Relaxed surfaces of Y3AlO6 (Cmc21)

Miller indices refer to the conventional cell with roughly a = 8.8 Å, b = 11.0 Å, c = 5.4 Å. A slab's termination, or an adsorbate's site, needn't be the most stable one. Unless it was free, the lattice is the bulk crystal's, which may come from another functional.

A (110) slab (4 Al, 24 O and 12 Y atoms), relaxed in RPBE with the first 20 atoms held:
40
Lattice="5.4233 0 0 0 7.1863 0 0 0 28.6507" pbc="T T F"
O 4.096 2.935 11.41
Y 2.721 0.898 11.539
O 3.942 6.15 11.835
O 1.231 6.433 12.06
Y 2.471 4.543 12.225
O 1.338 2.533 12.84
Al 4.977 2.685 12.962
O 4.096 1.229 13.552
Y 5.183 6.412 13.713
O 4.28 3.985 13.997
O 1.568 4.81 14.654
Y 2.471 2.383 14.938
O 1.384 0.38 15.098
Al 2.266 6.11 15.689
O 4.05 6.263 15.81
Y 5.183 4.252 16.426
O 3.942 2.363 16.59
O 1.231 2.646 16.816
Y 0.009 0.711 17.112
O 1.384 5.86 17.241
O 1.618 2.937 7.858
Y 2.285 0.837 8.093
O 1.498 6.02 8.072
Al 2.247 4.475 8.594
O 4.002 4.577 8.89
O 3.972 0.827 9.36
Y 5.227 2.803 9.472
O 1.194 1.009 9.916
Y 5.406 6.227 10.032
O 1.341 4.315 10.219
O 4.053 4.48 18.432
Y 2.695 2.568 18.619
O 3.906 0.6 18.734
Y 2.515 5.993 19.178
O 1.26 0.782 19.291
O 1.29 4.218 19.76
Al 4.959 4.321 20.057
Y 4.997 0.772 20.557
O 4.21 2.775 20.579
O 4.33 5.858 20.793

A (110) slab with F added as an adsorbate (4 Al, 1 F, 24 O and 12 Y atoms, net moment 1 μB), relaxed in RPBE with the first 30 atoms held:
41
Lattice="5.4233 0 0 0 7.1863 0 0 0 28.6507" pbc="T T F"
O 1.618 2.937 6.608
Y 2.285 0.837 6.843
O 1.498 6.02 6.822
Al 2.247 4.475 7.344
O 4.002 4.577 7.64
O 3.972 0.827 8.11
Y 5.227 2.803 8.222
O 1.194 1.009 8.666
Y 5.406 6.227 8.782
O 1.341 4.315 8.969
O 4.096 2.935 10.16
Y 2.721 0.898 10.289
O 3.942 6.15 10.585
O 1.231 6.433 10.81
Y 2.471 4.543 10.975
O 1.338 2.533 11.59
Al 4.977 2.685 11.712
O 4.096 1.229 12.302
Y 5.183 6.412 12.463
O 4.28 3.985 12.747
O 1.568 4.81 13.404
Y 2.471 2.383 13.688
O 1.384 0.38 13.848
Al 2.266 6.11 14.439
O 4.05 6.263 14.56
Y 5.183 4.252 15.176
O 3.942 2.363 15.34
O 1.231 2.646 15.566
Y 0.009 0.711 15.862
O 1.384 5.86 15.991
O 4.075 4.444 17.191
Y 2.671 2.54 17.386
O 3.897 0.548 17.563
O 1.173 0.86 17.78
Y 2.446 6.057 18.08
O 1.339 4.113 18.454
Al 5.021 4.218 18.75
O 4.3 2.71 19.347
Y 5.182 0.7 19.402
O 4.409 5.763 19.44
F 1.674 6.965 20.121
